Relaxed surfaces of RuFe3Si4SrCa (P4/nmm)

Miller indices refer to the conventional cell with roughly a = 4.0 Å, c = 19.6 Å. A slab's termination, or an adsorbate's site, needn't be the most stable one. Unless it was free, the lattice is the bulk crystal's, which may come from another functional.

A (001) slab (4 Ca, 12 Fe, 4 Ru, 16 Si and 4 Sr atoms), relaxed in PBEsol with the first 22 atoms held:
40
Lattice="5.6907 0 0 0 5.6907 0 0 0 35.078" pbc="T T F"
Sr 4.268 1.423 13.003
Sr 1.423 4.268 13.003
Si 1.423 1.423 14.46
Si 4.268 4.268 14.46
Fe 0 0 15.485
Fe 2.845 0 15.485
Fe 0 2.845 15.485
Fe 2.845 2.845 15.485
Si 4.268 1.423 16.512
Si 1.423 4.268 16.512
Ca 1.423 1.423 17.843
Ca 4.268 4.268 17.843
Si 4.268 1.423 19.161
Si 1.423 4.268 19.161
Fe 0 0 20.19
Fe 2.845 0 20.19
Fe 0 2.845 20.19
Fe 2.845 2.845 20.19
Si 1.423 1.423 21.22
Si 4.268 4.268 21.22
Ca 4.268 1.423 22.538
Ca 1.423 4.268 22.538
Sr 4.268 4.268 7.93
Si 4.268 1.423 9.228
Si 1.423 4.268 9.228
Ru 0.009 0.009 10.399
Ru 2.836 0.009 10.399
Ru 0.009 2.836 10.399
Ru 2.836 2.836 10.399
Si 1.423 1.423 11.619
Si 4.268 4.268 11.588
Si 4.268 4.268 23.846
Si 1.423 1.423 23.858
Fe 2.854 2.854 24.891
Fe 5.683 2.854 24.891
Fe 2.854 5.683 24.891
Fe 5.683 5.683 24.891
Si 4.268 1.423 25.835
Si 1.423 4.268 25.835
Sr 1.423 1.423 27.182

A (001) slab (2 Ca, 6 Fe, 2 Ru, 8 Si and 2 Sr atoms), relaxed in PBEsol with the first 10 atoms held:
20
Lattice="4.0239 0 0 0 4.0239 0 0 0 33.6206" pbc="T T F"
Sr 2.012 0 13.003
Si 0 2.012 14.46
Fe 0 0 15.485
Fe 2.012 2.012 15.485
Si 2.012 0 16.512
Ca 0 2.012 17.843
Si 2.012 0 19.161
Fe 0 0 20.19
Fe 2.012 2.012 20.19
Si 0 2.012 21.22
Sr 0 2.012 7.775
Si 2.012 0 9.124
Ru 0 0 10.338
Ru 2.012 2.012 10.338
Si 0 2.012 11.535
Ca 2.012 0 22.549
Si 0 2.012 23.89
Fe 0 0 24.908
Fe 2.012 2.012 24.908
Si 2.012 0 25.802
